Relaxed structures: In0.25Ga0.75As/GaAs on In0.25Ga0.75As(001)

Each layer is strained to the substrate's lattice, and an alloy is one quasirandom cell.

Bulk GaAs, strained in its (001) plane (GaAs), relaxed in r2SCAN+rVV10:
{"group": "I-4m2", "cell": {"a": 4.073, "c": 5.55}, "sites": [["As", "2d", 0, 0.5, 0.75], ["Ga", "2a", 0, 0, 0]]}

A superlattice of the two layers (48 As, 41 Ga and 7 In atoms), relaxed in r2SCAN:
96
Lattice="8.1459 0 0 0 8.1459 0 0 0 33.936" pbc="T T T"
Ga 4.122 0.004 0.725
In 8.101 0.004 0.722
Ga 4.111 4.069 0.723
Ga 8.101 4.07 0.709
As 2.029 4.071 2.016
As 2.134 0.002 2.102
As 6.108 4.063 2.197
As 6.019 0.011 2.282
In 2.048 6.087 3.644
Ga 6.09 6.093 3.623
In 2.047 2.06 3.65
Ga 6.089 2.054 3.668
As 8.054 2.036 5.143
As 4.18 6.096 5.129
As 8.033 6.109 5.104
As 4.158 2.047 5.168
Ga 4.12 4.09 6.517
Ga 8.091 4.091 6.512
Ga 4.123 8.126 6.52
Ga 8.093 8.127 6.515
As 2.044 4.159 7.819
As 2.035 8.055 7.841
As 6.109 0 7.974
As 6.094 4.073 7.952
In 2.057 2.047 9.341
Ga 6.093 2.051 9.343
Ga 2.055 6.092 9.319
Ga 6.097 6.095 9.336
As 8.138 6.025 10.682
As 8.04 2.126 10.776
As 4.092 6.109 10.761
As 4.184 2.031 10.855
Ga 4.125 4.093 12.196
Ga 8.088 4.099 12.192
Ga 4.138 8.121 12.209
In 8.091 8.122 12.216
As 2.032 4.078 13.474
As 2.141 8.144 13.573
As 6.105 4.099 13.692
As 6.016 8.126 13.789
In 2.053 2.066 15.108
Ga 6.086 2.06 15.125
In 2.054 6.082 15.117
Ga 6.086 6.089 15.163
As 8.053 2.041 16.59
As 4.161 2.061 16.632
As 8.06 6.106 16.607
As 4.154 6.087 16.65
Ga 4.107 0.005 17.992
Ga 8.108 0.004 17.979
Ga 4.108 4.07 18.033
Ga 8.109 4.07 17.989
As 2.032 0.004 19.336
As 6.111 0.002 19.412
As 2.026 4.07 19.353
As 6.119 4.071 19.43
Ga 2.031 2.034 20.744
Ga 2.032 6.113 20.737
Ga 6.112 2.034 20.795
Ga 6.112 6.113 20.791
As 4.06 6.111 22.147
As 0.011 2.035 22.156
As 4.06 2.036 22.15
As 0.012 6.112 22.153
Ga 0.007 0 23.537
Ga 4.065 0 23.536
Ga 0.007 4.074 23.538
Ga 4.065 4.074 23.537
As 2.034 0 24.923
As 6.112 0 24.912
As 2.036 4.073 24.929
As 6.11 4.074 24.918
Ga 2.034 2.032 26.306
Ga 6.113 2.033 26.304
Ga 2.034 6.114 26.306
Ga 6.113 6.114 26.304
As 0.004 2.034 27.697
As 4.071 2.026 27.68
As 0.004 6.113 27.696
As 4.071 6.12 27.68
Ga 4.069 4.074 29.037
Ga 0.006 0 29.091
Ga 4.067 0 29.084
Ga 0.009 4.074 29.079
As 6.089 4.074 30.417
As 6.107 -0.001 30.46
As 2.063 4.075 30.451
As 2.04 8.145 30.492
Ga 6.093 2.056 31.813
Ga 6.093 6.09 31.816
Ga 2.06 2.056 31.861
Ga 2.06 6.091 31.867
As 8.124 2.128 33.17
As 8.123 6.019 33.178
As 4.103 2.038 33.259
As 4.105 6.108 33.266
